Relaxed structures from a DFT study of a Si dangling bond (backed by three O) near the interface of SiO2 on Si0.75Ge0.25(001) strained to Si

They can include metastable forms and reference structures, such as a clean host or a free molecule. Learned potentials proposed many of the starting structures, and made any amorphous part.

A reaction's end (Ge20H8O70Si113), relaxed in r2SCAN:
211
Lattice="10.8886 0 0 0 10.8886 0 0.5327 0.1803 30.2467" pbc="T T T"
O 2.852 8.213 0.148
O 8.358 2.733 0.258
Si 4.409 4.143 0.628
Si 1.681 7.127 0.589
Si 1.269 1.262 0.678
Si 3.986 9.315 0.653
Si 7.281 1.587 0.759
Si 9.47 3.802 0.848
Si 7.457 7.381 0.781
Si 9.136 9.112 0.76
Si 2.823 5.433 1.848
Si 2.837 0.048 1.948
Si 5.693 2.784 2.035
Si 8.336 5.533 1.981
Si 0.108 8.217 1.959
Si 5.597 8.196 1.982
Si 8.297 10.863 2.106
Si 0.069 2.606 2.17
Si 4.223 1.415 3.309
Si 1.516 4.076 3.314
Si 4.211 6.774 3.279
Si 1.486 9.565 3.336
Si 7.009 4.154 3.397
Si 9.718 6.82 3.378
Si 6.865 9.563 3.425
Si 9.629 1.288 3.52
Si 2.891 2.768 4.706
Si 2.877 8.181 4.657
Si 8.314 8.197 4.717
Ge 5.51 0.036 4.788
Si 8.322 2.762 4.78
Ge 0.152 5.415 4.758
Ge 5.546 5.445 4.752
Ge 0.14 10.827 4.839
Ge 1.533 1.403 6.148
Ge 1.545 6.839 6.131
Ge 6.957 6.846 6.146
Si 4.162 9.509 6.142
Ge 6.939 1.416 6.176
Si 4.202 4.08 6.163
Si 9.672 4.066 6.179
Si 9.626 9.486 6.195
Si 8.313 5.435 7.524
Si 2.878 5.451 7.542
Si 5.553 8.2 7.527
Si 11.014 8.157 7.536
Si 2.852 10.88 7.535
Si 8.302 10.892 7.547
Si 0.136 2.731 7.556
Si 5.559 2.76 7.556
Si 4.194 1.384 8.876
Si 9.647 1.375 8.918
Si 1.522 4.073 8.896
Si 6.959 4.089 8.904
Si 4.214 6.836 8.911
Si 9.66 6.795 8.886
Si 1.487 9.519 8.892
Si 6.925 9.539 8.896
Si 8.302 8.165 10.223
Si 2.889 2.742 10.274
Si 8.308 2.749 10.296
Ge 5.58 5.443 10.294
Ge 11.011 5.405 10.276
Si 2.858 8.203 10.279
Ge 5.532 10.911 10.274
Ge 11.002 10.863 10.299
Si 9.602 9.475 11.649
Ge 1.54 1.374 11.684
Ge 6.898 1.417 11.706
Si 4.225 4.072 11.698
Si 9.664 4.065 11.711
Ge 1.52 6.793 11.678
Ge 6.983 6.834 11.702
Si 4.173 9.569 11.689
Si 10.941 8.103 13.012
Si 5.562 8.236 13.005
Si 8.229 10.824 12.99
Si 11.046 2.719 13.056
Si 2.916 5.433 13.075
Si 8.341 5.433 13.103
Si 2.864 10.906 13.14
Si 5.542 2.784 13.165
Si 9.611 1.288 14.255
Si 1.423 9.43 14.319
Si 1.561 4.058 14.419
Si 4.272 6.886 14.381
Si 6.887 9.527 14.435
Si 6.982 4.135 14.509
Si 9.652 6.8 14.508
Si 4.189 1.423 14.565
Si 10.9 10.749 15.591
Si 8.381 2.651 15.707
Si 2.806 8.159 15.708
Ge 11.094 5.41 15.829
Si 8.277 8.218 15.814
Ge 5.771 5.736 15.85
Ge 5.586 10.921 15.906
Si 3.029 2.972 15.957
O 1.077 0.893 16.293
Si 10.081 3.614 16.994
Si 4.209 4.602 17.096
Si 1.815 6.578 17.136
Si 3.961 9.62 17.092
Si 9.423 9.756 17.107
Si 7.304 1.163 17.155
Si 0.814 1.997 17.451
O 2.321 2.617 17.458
Ge 6.94 7.176 17.507
O 3.029 5.608 17.662
O 8.373 10.906 17.658
H 3.034 10.543 17.803
O 5.018 3.984 18.368
H 9.647 3.981 18.354
O 9.996 8.972 18.433
O 6.804 2.013 18.456
O 1.106 7.219 18.455
Si 5.337 8.565 18.605
O 11.208 1.179 18.76
Si 6.321 3.407 19.121
O 7.548 4.476 19.167
O 9.591 6.423 19.206
Si 10.633 7.678 19.186
Si 8.009 6.031 19.393
O 5.943 9.846 19.46
O 4.728 7.54 19.743
Si 10.921 1.224 20.347
O 5.849 3.101 20.62
O 9.33 1.163 20.707
O 11.037 8.143 20.683
O 0.664 2.602 20.871
O 4.651 0.779 21.023
O 7.742 6.337 20.982
Si 5.645 10.399 20.958
O 0.71 10.779 20.99
O 3.253 2.956 21.221
Si 4.539 7.667 21.351
Si 4.711 2.337 21.466
O 1.597 4.964 21.57
Si 10.942 9.444 21.641
O 7.042 10.879 21.584
O 3.01 7.288 21.71
Si 8.596 0.261 21.85
Si 1.777 3.348 21.762
O 4.93 9.188 21.78
O 9.366 9.727 21.908
O 5.485 6.645 22.159
Si 6.983 6.102 22.401
Si 2.303 6.072 22.512
O 6.967 4.542 22.856
O 5.186 2.523 23.007
O 0.804 9.16 23.038
O 8.727 1.016 23.265
O 1.508 2.845 23.271
O 3.449 5.265 23.322
O 1.269 6.651 23.602
O 7.621 6.958 23.619
Si 6.179 3.507 23.834
H 1.945 3.266 24.019
Si 0.616 8.014 24.165
O 9.951 7.746 24.402
Si 8.086 1.234 24.725
O 7.179 2.576 24.694
O 5.311 4.384 24.883
Si 3.897 5.155 24.861
Si 8.54 7.217 24.924
O 7.194 10.811 25.124
H 3.195 10.643 25.175
O 2.714 4.26 25.526
O 4.038 6.617 25.525
O 1.291 8.455 25.546
O 9.317 1.472 25.743
O 8.726 5.822 25.743
O 7.934 8.367 25.901
O 5.419 8.876 25.949
O 2.625 10.727 25.942
Si 6.882 9.578 26.142
O 0.75 2.733 26.41
Si 4.52 7.697 26.637
Si 2.035 9.387 26.636
Si 2.04 3.603 26.841
Si 10.15 2.26 26.877
O 9.339 3.629 27.234
Si 8.975 5.215 27.226
O 3.217 8.438 27.258
O 3.159 2.674 27.534
O 6.953 10.219 27.631
O 5.338 4.174 27.651
O 5.377 6.862 27.743
O 1.655 4.812 27.833
O 0.98 9.892 27.75
O 10.201 6.05 27.911
O 5.398 1.472 28.008
O 10.338 1.197 28.093
O 7.613 5.432 28.065
Si 4.594 2.854 28.248
H 3.05 0.503 28.288
Si 6.027 5.49 28.325
Si 6.209 0.258 28.73
Si 0.597 5.57 28.786
Si 10.976 10.758 28.788
H 3.142 10.884 28.816
O 9.858 9.761 29.421
O 1.398 6.782 29.498
H 7.698 7.345 29.592
O 5.242 10.175 29.593
O 7.296 0.978 29.675
O 4.4 3.167 29.829
H 2.317 2.387 29.93
O 10.933 4.509 29.864
O 5.759 5.409 29.93
O 0.916 0.33 30.1

A reaction's end (Ge20H8O70Si113), relaxed in r2SCAN:
211
Lattice="10.8886 0 0 0 10.8886 0 0.5327 0.1803 30.2467" pbc="T T T"
O 8.332 2.718 0.243
O 2.825 8.203 0.161
Si 4.403 4.118 0.634
Si 1.663 7.112 0.601
Si 3.946 9.325 0.631
Si 1.291 1.275 0.698
Si 9.153 9.114 0.737
Si 7.254 1.574 0.755
Si 9.451 3.785 0.828
Si 7.463 7.387 0.754
Si 2.816 5.42 1.845
Si 5.59 8.207 1.94
Si 2.836 0.047 1.968
Si 5.687 2.775 2.049
Si 8.33 5.531 1.96
Si 0.101 8.215 1.967
Si 8.295 10.857 2.087
Si 0.053 2.605 2.166
Si 4.222 1.409 3.323
Si 1.504 4.071 3.311
Si 4.21 6.78 3.255
Si 1.477 9.563 3.341
Si 7.006 4.158 3.39
Si 9.706 6.812 3.371
Si 6.859 9.556 3.403
Si 9.617 1.283 3.512
Si 2.876 8.177 4.649
Si 2.88 2.765 4.706
Ge 5.539 5.452 4.739
Si 8.302 8.192 4.706
Si 8.315 2.762 4.773
Ge 0.144 5.413 4.753
Ge 0.128 10.828 4.837
Ge 5.514 10.915 4.785
Ge 1.524 1.401 6.147
Ge 1.54 6.837 6.123
Ge 6.949 6.845 6.141
Si 4.159 9.504 6.136
Ge 6.936 1.415 6.171
Si 4.195 4.083 6.151
Si 9.666 4.064 6.174
Si 9.614 9.482 6.186
Si 5.551 2.76 7.544
Si 8.306 5.434 7.517
Si 2.872 5.45 7.535
Si 5.547 8.198 7.524
Si 11.008 8.156 7.525
Si 2.848 10.877 7.527
Si 8.296 10.89 7.541
Si 11.018 2.73 7.554
Si 4.188 1.384 8.867
Si 9.641 1.373 8.913
Si 1.517 4.074 8.89
Si 6.951 4.087 8.895
Si 4.207 6.833 8.906
Si 9.654 6.795 8.877
Si 1.48 9.517 8.882
Si 6.919 9.539 8.891
Si 8.297 8.165 10.216
Si 2.884 2.742 10.267
Si 8.301 2.748 10.288
Ge 5.574 5.441 10.287
Ge 11.005 5.406 10.268
Si 2.851 8.203 10.271
Ge 5.527 10.913 10.267
Ge 10.996 10.861 10.292
Si 9.597 9.475 11.645
Ge 1.534 1.373 11.676
Ge 6.893 1.418 11.702
Si 4.22 4.07 11.692
Si 9.656 4.066 11.7
Ge 1.513 6.795 11.671
Ge 6.977 6.834 11.693
Si 4.165 9.57 11.678
Si 11.038 2.719 13.044
Si 10.937 8.105 13.008
Si 5.555 8.238 12.993
Si 8.226 10.825 12.988
Si 2.91 5.434 13.066
Si 8.334 5.432 13.093
Si 2.858 10.906 13.132
Si 5.536 2.783 13.161
Si 9.608 1.291 14.253
Si 1.419 9.434 14.316
Si 1.552 4.057 14.404
Si 4.266 6.89 14.369
Si 6.875 9.529 14.426
Si 6.977 4.136 14.502
Si 9.645 6.799 14.498
Si 4.183 1.419 14.56
Si 10.895 10.751 15.59
Si 8.372 2.652 15.704
Si 2.805 8.162 15.701
Ge 11.088 5.407 15.817
Ge 5.766 5.742 15.838
Si 8.263 8.215 15.799
Si 3.021 2.974 15.939
Ge 5.575 10.916 15.907
O 1.068 0.873 16.328
Si 10.075 3.613 16.986
Si 4.204 4.603 17.074
Si 1.813 6.574 17.116
Si 3.954 9.612 17.104
Si 9.409 9.752 17.087
Si 7.295 1.161 17.152
O 2.318 2.628 17.443
Si 0.812 2.006 17.457
Ge 6.929 7.182 17.498
O 3.026 5.607 17.648
O 8.369 10.906 17.65
H 3.024 10.539 17.806
O 5.013 3.974 18.341
H 9.648 3.982 18.347
O 1.102 7.215 18.434
O 9.988 8.966 18.409
O 6.799 2.007 18.459
Si 5.341 8.57 18.622
O 0.338 1.234 18.8
Si 6.315 3.41 19.104
O 7.543 4.476 19.139
O 9.585 6.411 19.172
Si 10.622 7.668 19.154
Si 8.002 6.03 19.371
O 5.945 9.862 19.463
O 4.768 7.541 19.778
Si 10.918 1.24 20.38
O 5.837 3.135 20.608
O 9.327 1.175 20.729
O 11.019 8.131 20.652
O 4.649 0.809 21.005
O 0.65 2.602 20.964
O 7.744 6.335 20.96
Si 5.643 10.428 20.957
O 0.693 10.775 21
O 3.243 2.971 21.227
Si 4.575 7.692 21.385
Si 4.71 2.363 21.46
O 1.606 5 21.596
Si 10.914 9.424 21.61
O 7.035 10.913 21.589
O 3.047 7.298 21.74
Si 1.785 3.386 21.787
O 4.93 9.225 21.786
Si 8.591 0.263 21.865
O 9.343 9.714 21.887
O 5.538 6.707 22.221
Si 7.033 6.126 22.409
Si 2.336 6.092 22.546
O 6.989 4.566 22.863
O 5.189 2.557 22.994
O 0.794 9.119 22.991
O 8.742 0.986 23.291
O 1.555 2.941 23.331
O 3.478 5.257 23.335
O 7.758 6.972 23.587
O 1.326 6.667 23.66
Si 6.199 3.518 23.827
H 1.151 10.79 23.938
H 2.017 3.412 24.039
Si 0.685 8.047 24.204
H 1.059 1.387 24.26
O 0.924 0.511 24.647
O 10.045 7.761 24.555
Si 8.079 1.219 24.742
O 7.186 2.568 24.67
O 5.344 4.387 24.893
Si 3.927 5.146 24.878
Si 8.593 7.226 24.952
O 7.175 10.804 25.136
O 2.746 4.239 25.535
O 4.051 6.6 25.547
O 1.456 8.624 25.475
O 9.263 1.475 25.799
O 8.718 5.817 25.758
O 7.936 8.368 25.901
O 5.421 8.849 25.964
Si 6.872 9.568 26.15
H 2.955 10.588 26.174
O 0.733 2.767 26.383
Si 4.535 7.673 26.665
Si 2.179 9.456 26.667
Si 2.029 3.607 26.845
Si 10.151 2.257 26.885
Si 8.97 5.204 27.239
O 9.349 3.627 27.256
O 3.236 8.377 27.321
O 3.109 2.65 27.566
O 6.928 10.204 27.646
O 5.296 4.165 27.653
O 1.649 4.832 27.819
O 5.406 6.843 27.76
O 1.084 9.949 27.756
O 10.186 6.056 27.924
O 5.357 1.459 27.967
O 10.385 1.215 28.109
O 7.606 5.385 28.079
Si 4.561 2.837 28.246
Si 6.022 5.459 28.336
Si 6.152 0.252 28.714
Si 0.584 5.563 28.787
Si 11.041 10.774 28.783
O 9.921 9.769 29.406
O 1.371 6.769 29.519
O 5.109 10.21 29.536
H 7.706 7.338 29.566
O 7.22 0.962 29.692
O 4.413 3.132 29.835
O 10.925 4.477 29.844
O 5.759 5.38 29.941
H 2.341 2.413 29.965
O 0.994 0.329 30.09

A reaction's end (Ge20H8O70Si113), relaxed in r2SCAN:
211
Lattice="10.8886 0 0 0 10.8886 0 0.5327 0.1803 30.2467" pbc="T T T"
O 2.853 8.215 0.143
O 8.358 2.735 0.256
Si 4.41 4.146 0.63
Si 1.682 7.129 0.585
Si 3.987 9.318 0.648
Si 1.273 1.262 0.674
Si 7.281 1.589 0.758
Si 9.471 3.803 0.848
Si 7.46 7.383 0.779
Si 9.136 9.115 0.76
Si 2.824 5.436 1.847
Si 2.839 0.049 1.946
Si 5.694 2.787 2.035
Si 8.338 5.535 1.981
Si 0.11 8.22 1.957
Si 5.598 8.199 1.978
Si 8.298 10.866 2.106
Si 0.072 2.606 2.166
Si 4.225 1.417 3.308
Si 1.517 4.077 3.312
Si 4.213 6.777 3.277
Si 1.488 9.566 3.334
Si 7.011 4.155 3.397
Si 9.721 6.821 3.377
Si 6.866 9.564 3.423
Si 9.632 1.289 3.519
Si 2.893 2.77 4.705
Si 2.88 8.183 4.657
Si 8.317 8.199 4.716
Ge 5.512 0.037 4.787
Si 8.325 2.763 4.78
Ge 0.154 5.416 4.757
Ge 5.548 5.447 4.751
Ge 0.142 10.829 4.838
Ge 1.536 1.405 6.148
Ge 1.548 6.84 6.13
Ge 6.96 6.847 6.145
Si 4.165 9.511 6.142
Ge 6.942 1.417 6.175
Si 4.205 4.081 6.162
Si 9.675 4.068 6.179
Si 9.629 9.487 6.194
Si 8.316 5.436 7.524
Si 2.882 5.452 7.542
Si 5.556 8.201 7.526
Si 11.018 8.158 7.535
Si 2.856 10.881 7.534
Si 8.305 10.893 7.546
Si 0.14 2.732 7.556
Si 5.562 2.761 7.555
Si 4.198 1.385 8.876
Si 9.651 1.376 8.918
Si 1.526 4.074 8.896
Si 6.962 4.089 8.904
Si 4.218 6.837 8.911
Si 9.664 6.796 8.886
Si 1.49 9.52 8.891
Si 6.929 9.54 8.896
Si 8.305 8.166 10.223
Si 2.893 2.743 10.274
Si 8.312 2.75 10.296
Ge 5.584 5.444 10.294
Ge 11.014 5.406 10.276
Si 2.862 8.204 10.279
Ge 5.536 10.912 10.274
Ge 11.005 10.864 10.299
Si 9.606 9.475 11.649
Ge 1.544 1.375 11.684
Ge 6.902 1.418 11.707
Si 4.229 4.073 11.698
Si 9.668 4.066 11.712
Ge 1.524 6.795 11.679
Ge 6.987 6.835 11.703
Si 4.177 9.569 11.69
Si 10.945 8.104 13.013
Si 5.566 8.237 13.006
Si 8.234 10.824 12.991
Si 11.05 2.72 13.056
Si 2.92 5.434 13.076
Si 8.345 5.434 13.104
Si 2.868 10.907 13.14
Si 5.546 2.786 13.164
Si 9.617 1.287 14.256
Si 1.427 9.431 14.321
Si 1.565 4.059 14.419
Si 4.276 6.887 14.382
Si 6.892 9.527 14.436
Si 6.986 4.136 14.51
Si 9.656 6.8 14.509
Si 4.193 1.425 14.564
Si 10.904 10.749 15.595
Si 8.386 2.652 15.706
Si 2.81 8.16 15.709
Ge 11.099 5.411 15.831
Si 8.281 8.217 15.817
Ge 5.776 5.737 15.853
Ge 5.592 10.924 15.903
Si 3.034 2.973 15.957
O 1.079 0.891 16.302
Si 10.084 3.615 16.995
Si 4.214 4.603 17.098
Si 1.819 6.579 17.138
Si 3.966 9.625 17.087
Si 9.427 9.755 17.11
Si 7.31 1.164 17.155
Si 0.818 2 17.456
O 2.325 2.62 17.458
Ge 6.943 7.177 17.511
O 3.032 5.608 17.662
O 8.377 10.906 17.659
H 3.039 10.549 17.799
O 5.022 3.986 18.37
H 9.645 3.983 18.354
O 10 8.972 18.439
O 6.811 2.017 18.454
O 1.109 7.218 18.457
Si 5.338 8.569 18.601
O 0.331 1.189 18.772
Si 6.324 3.407 19.124
O 7.549 4.478 19.178
O 9.593 6.422 19.207
Si 10.635 7.676 19.189
Si 8.011 6.033 19.401
O 5.946 9.843 19.464
O 4.712 7.541 19.727
Si 10.92 1.215 20.356
O 5.85 3.091 20.62
O 9.327 1.148 20.702
O 11.038 8.134 20.689
O 0.656 2.583 20.911
O 4.652 0.771 21.03
O 7.752 6.342 20.991
Si 5.642 10.388 20.965
O 0.709 10.768 20.995
O 3.254 2.946 21.212
Si 4.528 7.657 21.336
Si 4.712 2.329 21.468
O 1.587 4.942 21.603
Si 10.941 9.435 21.646
O 7.04 10.867 21.595
O 3 7.269 21.696
Si 1.786 3.327 21.782
O 4.926 9.172 21.773
Si 8.594 0.253 21.851
O 9.365 9.719 21.913
O 5.472 6.622 22.128
Si 6.971 6.099 22.399
Si 2.308 6.062 22.52
O 6.967 4.538 22.851
O 5.182 2.527 23.008
O 0.802 9.158 23.049
O 8.737 1.016 23.261
O 1.564 2.809 23.298
O 3.46 5.259 23.326
O 1.291 6.649 23.62
O 7.568 6.96 23.634
Si 6.18 3.506 23.834
H 1.976 3.282 24.03
Si 0.597 7.998 24.161
O 9.927 7.704 24.325
Si 8.091 1.236 24.72
O 7.186 2.578 24.689
O 5.319 4.387 24.887
Si 3.903 5.155 24.867
Si 8.526 7.216 24.912
H 2.215 0.179 25.123
O 7.209 10.812 25.122
O 2.719 4.254 25.526
O 4.028 6.617 25.531
O 1.198 8.446 25.573
O 9.327 1.48 25.736
O 8.724 5.827 25.739
O 2.699 10.629 25.826
O 7.971 8.384 25.896
O 5.453 8.852 25.947
Si 6.896 9.579 26.138
O 0.758 2.718 26.406
Si 4.517 7.71 26.629
Si 2.012 9.385 26.607
Si 2.038 3.607 26.842
Si 10.148 2.267 26.879
O 9.347 3.641 27.231
Si 8.967 5.225 27.225
O 3.214 8.472 27.229
O 3.152 2.677 27.542
O 6.958 10.226 27.627
O 5.323 4.183 27.651
O 0.968 9.902 27.736
O 1.636 4.818 27.82
O 5.35 6.869 27.754
O 10.187 6.061 27.92
O 5.401 1.482 28.01
O 10.331 1.206 28.097
O 7.599 5.438 28.053
H 3.058 0.489 28.228
Si 4.591 2.859 28.25
Si 6.013 5.5 28.324
Si 6.211 0.263 28.725
H 3.155 10.859 28.744
Si 0.588 5.577 28.785
Si 10.974 10.762 28.785
O 9.857 9.768 29.422
O 1.399 6.784 29.494
H 7.702 7.345 29.591
O 5.239 10.181 29.587
O 7.297 0.979 29.675
O 4.399 3.171 29.831
H 2.322 2.388 29.928
O 10.933 4.512 29.863
O 5.76 5.412 29.931
O 0.927 0.329 30.089

A reaction's end (Ge20H8O70Si113), relaxed in r2SCAN:
211
Lattice="10.8886 0 0 0 10.8886 0 0.5327 0.1803 30.2467" pbc="T T T"
O 8.332 2.709 0.248
O 2.821 8.199 0.155
Si 4.412 4.117 0.633
Si 1.664 7.103 0.597
Si 3.942 9.321 0.629
Si 1.287 1.279 0.706
Si 7.255 1.565 0.764
Si 9.446 3.78 0.836
Si 7.457 7.379 0.76
Si 9.145 9.107 0.75
Si 2.821 5.417 1.844
Si 5.586 8.206 1.942
Si 2.832 0.042 1.969
Si 8.325 5.525 1.966
Si 0.101 8.204 1.965
Si 5.686 2.77 2.051
Si 8.296 10.852 2.099
Si 0.053 2.608 2.174
Si 4.219 1.405 3.324
Si 1.507 4.073 3.314
Si 4.209 6.778 3.258
Si 1.474 9.556 3.341
Si 7.003 4.152 3.396
Si 9.704 6.808 3.374
Si 6.855 9.553 3.409
Si 9.619 1.281 3.519
Si 2.88 2.762 4.708
Ge 5.538 5.449 4.742
Si 2.874 8.174 4.652
Si 8.301 8.188 4.709
Si 8.315 2.758 4.779
Ge 0.144 5.412 4.757
Ge 0.129 10.822 4.84
Ge 5.511 10.913 4.789
Ge 1.523 1.398 6.149
Ge 1.539 6.836 6.127
Ge 6.948 6.842 6.144
Si 4.156 9.502 6.139
Ge 6.933 1.412 6.175
Si 4.194 4.081 6.154
Si 9.666 4.062 6.178
Si 9.613 9.479 6.189
Si 5.55 2.759 7.548
Si 2.871 5.449 7.539
Si 8.306 5.432 7.52
Si 5.546 8.196 7.526
Si 11.006 8.155 7.53
Si 2.846 10.876 7.531
Si 8.295 10.888 7.544
Si 11.018 2.727 7.556
Si 4.186 1.383 8.871
Si 9.64 1.372 8.915
Si 1.515 4.072 8.893
Si 6.95 4.086 8.899
Si 4.206 6.832 8.908
Si 9.653 6.793 8.881
Si 1.478 9.517 8.886
Si 6.917 9.537 8.893
Si 8.296 8.165 10.22
Si 2.882 2.741 10.271
Si 8.3 2.748 10.291
Ge 5.573 5.441 10.291
Ge 11.004 5.405 10.271
Si 2.851 8.202 10.273
Ge 5.525 10.912 10.269
Ge 10.995 10.861 10.296
Si 9.595 9.476 11.648
Ge 1.531 1.373 11.681
Ge 6.891 1.417 11.703
Si 4.218 4.069 11.694
Si 9.655 4.065 11.703
Ge 1.513 6.795 11.672
Ge 6.976 6.834 11.698
Si 4.164 9.57 11.681
Si 11.034 2.719 13.049
Si 10.937 8.106 13.008
Si 5.555 8.241 12.997
Si 8.223 10.826 12.99
Si 2.909 5.435 13.067
Si 8.334 5.432 13.096
Si 2.857 10.906 13.136
Si 5.535 2.782 13.162
Si 9.602 1.291 14.259
Si 1.417 9.434 14.318
Si 1.55 4.06 14.404
Si 4.264 6.891 14.37
Si 6.875 9.532 14.432
Si 6.975 4.134 14.502
Si 9.645 6.803 14.498
Si 4.183 1.419 14.563
Si 10.893 10.752 15.592
Si 8.366 2.652 15.711
Si 2.805 8.164 15.704
Ge 11.088 5.413 15.816
Ge 5.766 5.742 15.834
Si 8.268 8.22 15.802
Si 3.02 2.977 15.938
Ge 5.576 10.92 15.916
O 1.069 0.883 16.314
Si 10.072 3.621 16.983
Si 4.205 4.604 17.071
Si 1.813 6.576 17.119
Si 3.958 9.609 17.108
Si 9.412 9.756 17.097
Si 7.293 1.165 17.17
Si 0.808 2.013 17.447
O 2.314 2.632 17.442
Ge 6.938 7.172 17.492
O 3.027 5.608 17.647
O 8.369 10.909 17.658
H 3.028 10.531 17.817
O 5.018 3.972 18.329
H 9.649 3.989 18.346
O 1.103 7.215 18.438
O 9.99 8.967 18.419
O 6.8 2.007 18.48
Si 5.352 8.556 18.613
O 11.207 1.233 18.779
Si 6.307 3.413 19.118
O 7.542 4.476 19.148
O 9.587 6.415 19.187
Si 10.627 7.67 19.164
Si 8.004 6.028 19.376
O 5.973 9.839 19.453
O 4.774 7.526 19.766
Si 10.912 1.25 20.362
O 5.81 3.167 20.617
O 9.322 1.182 20.72
O 11.035 8.136 20.66
O 4.677 0.828 20.916
O 0.653 2.613 20.931
Si 5.641 10.431 20.932
O 7.738 6.341 20.961
O 0.692 10.785 20.975
O 3.238 2.974 21.275
Si 4.572 7.693 21.371
Si 4.705 2.348 21.472
O 1.585 4.997 21.63
Si 10.918 9.441 21.602
O 7.03 10.904 21.587
O 3.045 7.291 21.723
Si 8.585 0.26 21.846
Si 1.768 3.38 21.802
O 4.904 9.236 21.755
O 9.342 9.715 21.865
O 5.535 6.722 22.223
Si 7.027 6.136 22.411
Si 2.335 6.099 22.552
O 6.994 4.58 22.876
O 5.238 2.53 22.99
O 0.795 9.181 22.997
H 2.554 10.593 23.102
O 8.75 0.971 23.28
O 1.487 2.901 23.329
O 3.474 5.263 23.342
O 3.018 0.465 23.463
H 2.328 1.134 23.57
O 7.752 6.988 23.585
O 1.346 6.717 23.665
Si 6.215 3.511 23.827
H 1.899 3.379 24.062
Si 0.685 8.093 24.193
O 10.043 7.788 24.524
Si 8.096 1.219 24.73
O 7.228 2.583 24.678
O 5.338 4.364 24.892
Si 3.925 5.13 24.88
Si 8.6 7.24 24.939
O 7.191 10.814 25.147
O 2.738 4.227 25.535
O 1.416 8.678 25.486
O 4.051 6.583 25.56
O 8.739 5.83 25.742
O 9.33 1.441 25.753
O 7.95 8.377 25.902
O 5.434 8.841 25.953
Si 6.878 9.57 26.148
H 2.868 10.644 26.177
O 0.765 2.698 26.382
Si 4.544 7.671 26.657
Si 2.168 9.466 26.686
Si 2.039 3.579 26.843
Si 10.162 2.245 26.873
O 9.366 3.623 27.212
Si 8.979 5.202 27.218
O 3.247 8.397 27.302
O 3.127 2.633 27.564
O 5.297 4.168 27.65
O 6.928 10.195 27.649
O 1.633 4.792 27.819
O 5.409 6.847 27.763
O 1.072 9.943 27.785
O 10.191 6.045 27.92
O 5.379 1.462 27.973
O 10.36 1.204 28.106
O 7.612 5.374 28.055
Si 4.575 2.835 28.247
Si 6.03 5.459 28.33
Si 6.158 0.245 28.72
Si 0.584 5.545 28.786
Si 11.02 10.774 28.803
O 9.902 9.767 29.419
O 1.384 6.748 29.509
O 5.104 10.208 29.535
H 7.709 7.331 29.57
O 7.227 0.942 29.704
O 4.418 3.134 29.834
O 10.915 4.471 29.848
O 5.775 5.374 29.936
H 2.344 2.407 29.966
O 0.968 0.343 30.105
